Relaxed structures from a DFT study of the reaction In* + TiF4(g) → [1 Ti in In's place, with 1 F adsorbed]* + InF3(g) at a top In atom (originally bonded to 5 O) on bare bixbyite In2O3(111)

They can include metastable forms and reference structures, such as a clean host or a free molecule. Learned potentials proposed many of the starting structures, and made any amorphous part.

A slab (FIn47O72Ti), relaxed in r2SCAN+rVV10 with the first 40 atoms held:
121
Lattice="14.3236 0 0 -7.1618 12.4046 0 0 0 27.5" pbc="T T F"
O -0.072 6.263 6
O 1.769 9.211 6
O -1.705 9.331 6
O 3.417 6.011 6.369
O -3.668 6.436 6.37
O 0.243 12.359 6.369
O 10.505 0.03 6.508
O 8.788 2.981 6.468
O 1.933 3.287 6.508
O 5.347 3.3 6.468
O 7.343 6.12 6.468
O 9.039 9.083 6.508
In -0.003 8.268 6.784
In 6.966 1.944 6.857
In 9.152 5.06 6.857
In 5.36 5.396 6.857
In -1.804 5.543 6.966
In 3.259 8.071 6.965
In -1.463 11.191 6.966
In 10.611 2.016 7.104
In 3.6 2.203 7.105
In 1.517 5.307 7.093
In 7.267 8.181 7.105
In -3.327 8.433 7.094
In 1.802 11.065 7.093
In 0.326 2.225 7.333
In -5.4 11.005 7.333
In 5.066 11.575 7.333
O 1.904 0.682 7.372
O 12.775 1.308 7.37
O 6.798 10.41 7.373
O 5.116 0.781 7.595
O 11.085 4.04 7.595
O 5.277 7.579 7.595
O -0.346 4.232 7.854
O 3.665 9.989 7.854
O -3.326 10.585 7.854
O 1.596 7.308 8.069
O -1.633 7.364 8.07
O 0.03 10.133 8.069
O 7.215 2.2 8.959
O 5.474 5.032 8.961
O 8.813 5.156 8.957
O 10.52 1.811 9.235
O 3.514 2.38 9.23
O 7.476 8.198 9.242
O 1.908 4.873 9.315
O -3.92 8.297 9.368
O 1.983 11.65 9.377
O 0.318 1.983 9.474
O -5.596 11.167 9.482
O 5.284 11.681 9.472
In 5.358 1.263 9.734
In 12.588 1.358 9.835
In 10.543 3.99 9.751
In 5.569 7.13 9.785
In 6.86 10.222 9.843
In 2.053 0.858 9.89
In -0.005 4.138 9.97
In 7.185 4.135 9.959
In -3.588 10.334 9.974
In 3.583 10.341 9.978
In 3.779 4.31 10.089
In 1.727 6.912 10.122
In -2.054 7.44 10.118
In 0.314 10.442 10.119
In 8.721 1.143 10.193
In 8.964 6.984 10.196
O -0.336 6.27 10.468
O 1.892 9.01 10.461
O -1.571 9.534 10.476
O -1.934 3.39 10.577
O 5.185 9.045 10.589
O -3.242 12.374 10.584
O 6.838 0.061 10.706
O 10.836 5.881 10.714
O 3.778 6.442 10.732
O 5.594 3.051 11.043
O 8.875 3.21 10.978
O 7.091 6.057 10.983
O 12.758 0.958 11.889
O 7.144 10.534 11.896
O 1.733 1.023 11.968
O 0.343 4.053 12.073
O 3.377 4.06 12.109
O -3.829 10.09 12.095
O 3.491 10.678 12.119
O 9.014 0.709 12.401
O 9.19 7.479 12.352
O 1.495 6.98 12.469
In -0.341 6.03 12.624
O -1.92 7.581 12.582
In 2.109 9.065 12.602
In -1.76 9.66 12.612
O 0.364 10.252 12.566
In 7.038 0.084 12.827
In 10.71 6.069 12.843
In -3.806 12.275 12.834
In -1.489 2.961 12.86
Ti 5.235 3.174 12.887
In 3.498 6.054 12.941
In 5.347 9.563 12.865
In 11.087 0.186 12.996
In 8.629 9.475 12.986
In 1.857 2.928 13.111
In 8.966 2.876 13.072
In 7.305 6.273 13.076
In 0.044 0.033 13.173
O 6.865 2.249 13.348
O 3.973 1.963 13.449
O -1.958 4.97 13.432
O 5.516 5.016 13.36
O 3.817 8.119 13.381
O -1.88 11.599 13.443
O 8.949 4.958 13.472
O 10.912 2.249 13.558
O 6.91 8.265 13.574
O -5.42 11.358 13.935
O 5.425 11.446 13.938
O 0.116 2.037 13.958
F 2.273 4.82 14.281

A slab (FIn47O72Ti), relaxed in r2SCAN+rVV10 with the first 40 atoms held:
121
Lattice="14.3236 0 0 -7.1618 12.4046 0 0 0 27.5" pbc="T T F"
O -0.072 6.263 6
O 1.769 9.211 6
O -1.705 9.331 6
O 3.417 6.011 6.369
O -3.668 6.436 6.37
O 0.243 12.359 6.369
O 10.505 0.03 6.508
O 8.788 2.981 6.468
O 1.933 3.287 6.508
O 5.347 3.3 6.468
O 7.343 6.12 6.468
O 9.039 9.083 6.508
In -0.003 8.268 6.784
In 6.966 1.944 6.857
In 9.152 5.06 6.857
In 5.36 5.396 6.857
In -1.804 5.543 6.966
In 3.259 8.071 6.965
In -1.463 11.191 6.966
In 10.611 2.016 7.104
In 3.6 2.203 7.105
In 1.517 5.307 7.093
In 7.267 8.181 7.105
In -3.327 8.433 7.094
In 1.802 11.065 7.093
In 0.326 2.225 7.333
In -5.4 11.005 7.333
In 5.066 11.575 7.333
O 1.904 0.682 7.372
O 12.775 1.308 7.37
O 6.798 10.41 7.373
O 5.116 0.781 7.595
O 11.085 4.04 7.595
O 5.277 7.579 7.595
O -0.346 4.232 7.854
O 3.665 9.989 7.854
O -3.326 10.585 7.854
O 1.596 7.308 8.069
O -1.633 7.364 8.07
O 0.03 10.133 8.069
O 8.804 5.195 8.94
O 7.173 2.226 8.969
O 5.447 5.034 8.969
O 10.514 1.83 9.225
O 7.483 8.211 9.235
O 3.513 2.38 9.251
O 1.976 11.644 9.34
O 1.913 4.863 9.361
O -3.922 8.296 9.354
O 0.301 1.975 9.483
O -5.599 11.144 9.473
O 5.283 11.684 9.473
In 10.534 4.005 9.744
In 2.048 0.828 9.828
In 5.369 1.239 9.77
In 5.591 7.145 9.753
In 6.849 10.224 9.836
In 12.557 1.345 9.901
In -0.024 4.129 9.973
In 7.17 4.171 9.95
In -3.585 10.323 9.968
In 3.574 10.356 9.985
In 8.7 1.161 10.133
In 1.725 6.914 10.115
In -2.05 7.446 10.114
In 0.311 10.452 10.125
In 3.768 4.288 10.167
In 8.97 6.993 10.189
O -0.319 6.278 10.478
O 1.905 8.985 10.472
O -1.583 9.526 10.458
O -1.947 3.395 10.595
O 5.18 9.042 10.585
O -3.255 12.361 10.565
O 10.851 5.895 10.708
O 3.8 6.443 10.698
O 6.847 0.055 10.751
O 8.855 3.313 10.948
O 7.082 6.087 10.983
O 5.508 3.116 11.07
O 1.709 0.932 11.902
O 7.134 10.548 11.891
O 12.665 0.946 11.958
O 0.333 4.039 12.085
O -3.822 10.091 12.097
O 3.481 10.679 12.114
O 9.08 0.86 12.172
O 3.266 4.199 12.323
O 9.204 7.5 12.339
O 0.36 10.187 12.474
In -0.337 6.038 12.613
O 1.55 6.939 12.572
O -1.907 7.586 12.58
In 2.116 9.085 12.624
In -1.749 9.674 12.599
In 10.728 6.082 12.838
In 3.694 6.208 12.818
In -3.76 12.242 12.818
In 1.819 2.763 12.933
In -1.548 2.933 12.891
Ti 5.286 3.158 12.931
In 5.352 9.618 12.861
In 8.988 2.903 13.031
In 8.63 9.493 12.984
In 0.132 12.371 12.96
In 7.356 6.303 13.072
In 14.304 0.007 13.173
In 10.9 0.149 13.182
O 6.875 2.287 13.347
O 3.945 1.956 13.375
O -1.944 4.971 13.433
O 5.548 5.05 13.355
O 3.851 8.177 13.414
O -1.8 11.615 13.405
O 8.976 4.986 13.477
O 6.913 8.286 13.563
O 10.879 2.264 13.662
O 0.129 2.02 13.942
O -5.421 11.379 13.917
O 5.388 11.445 13.976
F 1.765 11.97 14.336

A slab (FIn47O72Ti), relaxed in r2SCAN+rVV10 with the first 40 atoms held:
121
Lattice="14.3236 0 0 -7.1618 12.4046 0 0 0 27.5" pbc="T T F"
O -0.072 6.263 6
O 1.769 9.211 6
O -1.705 9.331 6
O 3.417 6.011 6.369
O -3.668 6.436 6.37
O 0.243 12.359 6.369
O 10.505 0.03 6.508
O 8.788 2.981 6.468
O 1.933 3.287 6.508
O 5.347 3.3 6.468
O 7.343 6.12 6.468
O 9.039 9.083 6.508
In -0.003 8.268 6.784
In 6.966 1.944 6.857
In 9.152 5.06 6.857
In 5.36 5.396 6.857
In -1.804 5.543 6.966
In 3.259 8.071 6.965
In -1.463 11.191 6.966
In 10.611 2.016 7.104
In 3.6 2.203 7.105
In 1.517 5.307 7.093
In 7.267 8.181 7.105
In -3.327 8.433 7.094
In 1.802 11.065 7.093
In 0.326 2.225 7.333
In -5.4 11.005 7.333
In 5.066 11.575 7.333
O 1.904 0.682 7.372
O 12.775 1.308 7.37
O 6.798 10.41 7.373
O 5.116 0.781 7.595
O 11.085 4.04 7.595
O 5.277 7.579 7.595
O -0.346 4.232 7.854
O 3.665 9.989 7.854
O -3.326 10.585 7.854
O 1.596 7.308 8.069
O -1.633 7.364 8.07
O 0.03 10.133 8.069
O 5.46 5.014 8.95
O 8.794 5.157 8.938
O 7.191 2.228 8.956
O 10.518 1.815 9.237
O 3.5 2.384 9.244
O 7.484 8.206 9.236
O 1.918 4.862 9.344
O -3.925 8.292 9.351
O 1.982 11.657 9.374
O 0.326 1.993 9.478
O -5.593 11.134 9.476
O 5.272 11.682 9.476
In 5.34 1.274 9.724
In 10.531 3.98 9.738
In 5.61 7.138 9.741
In 2.049 0.813 9.825
In 12.595 1.36 9.841
In 6.845 10.227 9.841
In 7.172 4.148 9.94
In -0.022 4.171 9.988
In -3.557 10.309 9.991
In 3.558 10.324 10.006
In 3.773 4.299 10.141
In 1.733 6.905 10.119
In -2.068 7.439 10.123
In 0.315 10.462 10.123
In 8.711 1.155 10.182
In 8.968 6.976 10.177
O -0.329 6.291 10.488
O 1.883 8.984 10.498
O -1.556 9.538 10.488
O -1.935 3.394 10.579
O 5.179 9.038 10.588
O -3.244 12.361 10.564
O 6.826 0.131 10.68
O 10.801 5.848 10.683
O 3.848 6.43 10.664
O 8.85 3.223 10.968
O 7.085 6.055 10.971
O 5.51 3.112 11.057
O 1.714 0.917 11.901
O 12.76 0.972 11.895
O 7.128 10.538 11.893
O 0.344 4.085 12.101
O -3.798 10.059 12.115
O 3.456 10.678 12.14
O 3.307 4.174 12.306
O 9.161 7.465 12.335
O 9.003 0.766 12.406
O 1.658 6.821 12.376
O -2.072 7.55 12.387
O 0.407 10.427 12.378
In -0.332 6.197 12.671
In 1.962 9.019 12.675
In -1.63 9.585 12.668
In 7.021 0.106 12.796
In 10.713 6.05 12.81
In 3.715 6.224 12.783
In -3.786 12.185 12.807
In 1.821 2.773 12.903
In -1.48 3.005 12.858
Ti 5.229 3.182 12.904
In 5.314 9.603 12.86
In 11.071 0.2 12.977
In 8.628 9.467 12.963
In 8.98 2.892 13.058
In 7.346 6.3 13.059
In 0.023 0.003 13.171
O 6.833 2.286 13.345
O 3.95 1.932 13.353
O -1.911 5.024 13.447
O 5.534 5.063 13.354
O 3.779 8.2 13.426
O 10.93 2.277 13.547
O 8.961 4.958 13.481
O -1.856 11.558 13.455
O 6.879 8.277 13.553
F 0.018 8.274 13.811
O 0.146 2.022 13.93
O -5.428 11.346 13.927
O 5.406 11.468 13.948

A slab (FIn47O72Ti), relaxed in r2SCAN+rVV10 with the first 40 atoms held:
121
Lattice="14.3236 0 0 -7.1618 12.4046 0 0 0 27.5" pbc="T T F"
O -0.072 6.263 6
O 1.769 9.211 6
O -1.705 9.331 6
O 3.417 6.011 6.369
O -3.668 6.436 6.37
O 0.243 12.359 6.369
O 10.505 0.03 6.508
O 8.788 2.981 6.468
O 1.933 3.287 6.508
O 5.347 3.3 6.468
O 7.343 6.12 6.468
O 9.039 9.083 6.508
In -0.003 8.268 6.784
In 6.966 1.944 6.857
In 9.152 5.06 6.857
In 5.36 5.396 6.857
In -1.804 5.543 6.966
In 3.259 8.071 6.965
In -1.463 11.191 6.966
In 10.611 2.016 7.104
In 3.6 2.203 7.105
In 1.517 5.307 7.093
In 7.267 8.181 7.105
In -3.327 8.433 7.094
In 1.802 11.065 7.093
In 0.326 2.225 7.333
In -5.4 11.005 7.333
In 5.066 11.575 7.333
O 1.904 0.682 7.372
O 12.775 1.308 7.37
O 6.798 10.41 7.373
O 5.116 0.781 7.595
O 11.085 4.04 7.595
O 5.277 7.579 7.595
O -0.346 4.232 7.854
O 3.665 9.989 7.854
O -3.326 10.585 7.854
O 1.596 7.308 8.069
O -1.633 7.364 8.07
O 0.03 10.133 8.069
O 8.8 5.137 8.949
O 7.182 2.207 8.975
O 5.425 5.008 8.951
O 10.515 1.823 9.243
O 3.498 2.383 9.243
O 7.47 8.195 9.224
O 1.913 4.863 9.346
O -3.913 8.294 9.319
O 1.982 11.649 9.394
O 0.319 1.983 9.474
O -5.598 11.144 9.473
O 5.302 11.668 9.481
In 5.344 1.257 9.737
In 5.586 7.13 9.748
In 2.051 0.819 9.819
In 12.584 1.349 9.845
In 10.547 4.018 9.782
In 6.881 10.202 9.906
In -0.017 4.138 9.966
In 7.153 4.137 9.952
In -3.591 10.31 9.973
In 3.595 10.341 9.987
In 1.716 6.915 10.112
In 8.969 6.963 10.127
In -2.061 7.436 10.125
In 0.308 10.446 10.122
In 8.721 1.153 10.204
In 3.758 4.295 10.153
O -0.308 6.268 10.456
O 1.891 8.997 10.482
O -1.57 9.552 10.47
O -1.929 3.383 10.582
O 5.186 9.029 10.607
O -3.247 12.364 10.563
O 6.838 0.081 10.715
O 10.846 5.898 10.746
O 3.782 6.451 10.69
O 8.849 3.216 10.977
O 7.006 6.017 10.958
O 5.483 3.101 11.066
O 1.696 0.92 11.893
O 12.75 0.958 11.901
O 7.204 10.469 11.96
O 0.334 4.049 12.085
O 9.043 7.481 12.136
O -3.82 10.087 12.086
O 3.49 10.695 12.119
O 3.25 4.198 12.307
O 8.998 0.75 12.433
O -1.859 7.608 12.472
In -0.361 6.047 12.599
O 1.538 6.951 12.568
In 2.103 9.093 12.615
In -1.775 9.667 12.627
O 0.362 10.266 12.573
In 7.041 0.092 12.833
In 3.674 6.219 12.811
In -3.817 12.213 12.812
In 1.809 2.755 12.931
In -1.524 2.995 12.866
Ti 5.225 3.187 12.92
In 5.414 9.577 12.891
In 11.08 0.195 13.003
In -3.649 6.323 12.979
In 7.341 6.307 13.036
In 8.988 2.944 13.073
In 8.759 9.355 13.175
In -7.123 12.368 13.173
O 6.83 2.296 13.345
O 3.915 1.959 13.371
O -1.993 5.028 13.405
O 5.499 5.051 13.355
O 3.84 8.195 13.408
O -1.874 11.617 13.445
O 8.959 5.007 13.475
O 10.91 2.258 13.573
O 6.912 8.245 13.665
O 0.119 2.01 13.925
O -5.4 11.357 13.96
O 5.411 11.451 13.958
F -4.076 8.038 14.307
